Relaxed structures from a DFT study of an α-In2Se3-type monolayer of In2S3; at +1% biaxial strain

They can include metastable forms, forms that only their symmetry keeps from distorting, and reference structures, such as a clean host or a free molecule. Many lattices were held, and may come from another functional.

A free-standing sheet (2 In and 3 S atoms), relaxed in r2SCAN+rVV10:
5
Lattice="3.3847 -1.9542 0 3.3847 1.9542 0 0 0 21" pbc="T T F"
S 5.416 0 7.57
In 0.903 0 8.735
S 3.159 0 10.5
In 5.416 0 12.265
S 0.903 0 13.43

A free-standing sheet (2 In and 3 S atoms), relaxed in r2SCAN+rVV10:
5
Lattice="3.3847 -1.9542 0 3.3847 1.9542 0 0 0 21" pbc="T T F"
S 0 0 7.352
In 2.257 0 8.474
S 2.257 0 10.859
In 4.513 0 12.477
S 0 0 13.66

A free-standing sheet (2 In and 3 S atoms), relaxed in r2SCAN+rVV10:
5
Lattice="3.3847 -1.9542 0 3.3847 1.9542 0 0 0 21" pbc="T T F"
S 5.57 0 7.514
In 1.036 0 8.67
S 2.785 0 10.524
In 5.482 0 12.309
S 0.922 0 13.482

A free-standing sheet (2 In and 3 S atoms), relaxed in r2SCAN+rVV10:
5
Lattice="3.3847 -1.9542 0 3.3847 1.9542 0 0 0 21" pbc="T T F"
S 2.708 0 7.346
In 4.964 0 8.468
S 4.964 0 10.854
In 2.708 0 12.472
S 0.451 0 13.653

A free-standing sheet (2 In and 3 S atoms), relaxed in r2SCAN+rVV10:
5
Lattice="3.3847 -1.9542 0 3.3847 1.9542 0 0 0 21" pbc="T T F"
S 5.511 -0.007 7.52
In 0.988 -0.047 8.685
S 2.841 0.184 10.5
In 5.499 -0.051 12.315
S 0.956 -0.079 13.48

A free-standing sheet (2 In and 3 S atoms), relaxed in r2SCAN+rVV10 while held at one point of the path of reversal:
5
Lattice="3.3847 -1.9542 0 3.3847 1.9542 0 0 0 21" pbc="T T F"
S 5.51 -0.008 7.525
In 0.988 -0.048 8.69
S 2.84 0.182 10.505
In 5.5 -0.05 12.319
S 0.957 -0.076 13.485

A free-standing sheet (2 In and 3 S atoms), relaxed in r2SCAN:
5
Lattice="3.4014 -1.9638 0 3.4014 1.9638 0 0 0 21" pbc="T T F"
S 5.442 0 7.574
In 0.907 0 8.73
S 3.175 0 10.5
In 5.442 0 12.27
S 0.907 0 13.426

A free-standing sheet (2 In and 3 S atoms), relaxed in r2SCAN:
5
Lattice="3.4014 -1.9638 0 3.4014 1.9638 0 0 0 21" pbc="T T F"
S 0 0 7.359
In 2.268 0 8.471
S 2.268 0 10.86
In 4.535 0 12.479
S 3.401 1.964 13.653

A free-standing sheet (2 In and 3 S atoms), relaxed in r2SCAN:
5
Lattice="3.4014 -1.9638 0 3.4014 1.9638 0 0 0 21" pbc="T T F"
S 5.671 0 7.497
In 1.109 0 8.639
S 2.75 0 10.546
In 5.465 0 12.326
S 0.878 0 13.492

A free-standing sheet (2 In and 3 S atoms), relaxed in r2SCAN:
5
Lattice="3.4014 -1.9638 0 3.4014 1.9638 0 0 0 21" pbc="T T F"
S 2.721 0 7.353
In 4.989 0 8.464
S 4.989 0 10.854
In 2.721 0 12.474
S 0.454 0 13.647

A free-standing sheet (2 In and 3 S atoms), relaxed in r2SCAN:
5
Lattice="3.4014 -1.9638 0 3.4014 1.9638 0 0 0 21" pbc="T T F"
S 5.556 0.01 7.515
In 1.009 -0.035 8.671
S 2.828 0.2 10.5
In 5.524 -0.071 12.329
S 0.956 -0.104 13.485

A free-standing sheet (2 In and 3 S atoms), relaxed in r2SCAN while held at one point of the path of reversal:
5
Lattice="3.4014 -1.9638 0 3.4014 1.9638 0 0 0 21" pbc="T T F"
S 5.557 0.011 7.519
In 1.01 -0.034 8.675
S 2.828 0.199 10.505
In 5.523 -0.073 12.334
S 0.955 -0.104 13.49

A free-standing sheet (2 In and 3 S atoms), relaxed in PBEsol:
5
Lattice="3.3769 -1.9497 0 3.3769 1.9497 0 0 0 21" pbc="T T F"
S 5.403 0 7.58
In 0.901 0 8.75
S 3.152 0 10.5
In 5.403 0 12.25
S 0.901 0 13.42

A free-standing sheet (2 In and 3 S atoms), relaxed in PBEsol:
5
Lattice="3.3769 -1.9497 0 3.3769 1.9497 0 0 0 21" pbc="T T F"
S 0.002 0.001 7.357
In 2.254 0.001 8.487
S 2.25 -0.001 10.875
In 4.501 0 12.467
S 6.752 0 13.655

A free-standing sheet (2 In and 3 S atoms), relaxed in PBEsol:
5
Lattice="3.3769 -1.9497 0 3.3769 1.9497 0 0 0 21" pbc="T T F"
S 5.536 0 7.53
In 1.012 0 8.691
S 2.788 0 10.518
In 5.486 0 12.292
S 0.937 0 13.47

A free-standing sheet (2 In and 3 S atoms), relaxed in PBEsol:
5
Lattice="3.3769 -1.9497 0 3.3769 1.9497 0 0 0 21" pbc="T T F"
S 2.702 0 7.351
In 4.953 0 8.481
S 4.953 0 10.87
In 2.702 0 12.461
S 0.45 0 13.649

A free-standing sheet (2 In and 3 S atoms), relaxed in PBEsol:
5
Lattice="3.3769 -1.9497 0 3.3769 1.9497 0 0 0 21" pbc="T T F"
S 5.49 -0.018 7.533
In 0.978 -0.059 8.703
S 2.839 0.181 10.5
In 5.492 -0.037 12.297
S 0.96 -0.066 13.467

A free-standing sheet (2 In and 3 S atoms), relaxed in PBEsol while held at one point of the path of reversal:
5
Lattice="3.3769 -1.9497 0 3.3769 1.9497 0 0 0 21" pbc="T T F"
S 5.49 -0.018 7.537
In 0.977 -0.059 8.708
S 2.839 0.18 10.505
In 5.493 -0.037 12.302
S 0.96 -0.065 13.472

A free-standing sheet (2 In and 3 S atoms), relaxed in LDA:
5
Lattice="3.3459 -1.9317 0 3.3459 1.9317 0 0 0 21" pbc="T T F"
S 5.353 0 7.598
In 0.892 0 8.765
S 3.123 0 10.5
In 5.353 0 12.235
S 0.892 0 13.402

A free-standing sheet (2 In and 3 S atoms), relaxed in LDA:
5
Lattice="3.3459 -1.9317 0 3.3459 1.9317 0 0 0 21" pbc="T T F"
S 0.001 0 7.374
In 2.232 0 8.5
S 2.23 -0.001 10.874
In 4.46 0 12.452
S 6.69 0 13.638

A free-standing sheet (2 In and 3 S atoms), relaxed in LDA:
5
Lattice="3.3459 -1.9317 0 3.3459 1.9317 0 0 0 21" pbc="T T F"
S 5.461 0 7.556
In 0.98 0 8.716
S 2.785 0 10.511
In 5.446 0 12.272
S 0.942 0 13.445

A free-standing sheet (2 In and 3 S atoms), relaxed in LDA:
5
Lattice="3.3459 -1.9317 0 3.3459 1.9317 0 0 0 21" pbc="T T F"
S 2.677 0 7.368
In 4.907 0 8.494
S 4.907 0 10.868
In 2.677 0 12.446
S 0.446 0 13.631

A free-standing sheet (2 In and 3 S atoms), relaxed in LDA:
5
Lattice="3.3459 -1.9317 0 3.3459 1.9317 0 0 0 21" pbc="T T F"
S 5.431 -0.024 7.556
In 0.961 -0.06 8.723
S 2.83 0.169 10.5
In 5.44 -0.03 12.277
S 0.952 -0.055 13.444

A free-standing sheet (2 In and 3 S atoms), relaxed in LDA while held at one point of the path of reversal:
5
Lattice="3.3459 -1.9317 0 3.3459 1.9317 0 0 0 21" pbc="T T F"
S 5.431 -0.024 7.561
In 0.961 -0.062 8.728
S 2.83 0.169 10.505
In 5.441 -0.029 12.281
S 0.952 -0.054 13.448

A free-standing sheet (2 In and 3 S atoms), relaxed in LDA while held at one point of the path of reversal:
5
Lattice="3.3459 -1.9317 0 3.3459 1.9317 0 0 0 21" pbc="T T F"
S 5.334 -0.087 7.562
In 0.857 -0.061 8.726
S 3.385 0.205 10.503
In 5.253 -0.05 12.282
S 0.785 -0.007 13.45

A free-standing sheet (2 In and 3 S atoms), relaxed in LDA:
5
Lattice="3.3459 -1.9317 0 3.3459 1.9317 0 0 0 21" pbc="T T F"
S 4.907 0.773 7.368
In 3.792 -1.159 8.554
S 2.677 0.773 10.133
In 2.677 0.773 12.506
S 4.907 0.773 13.632
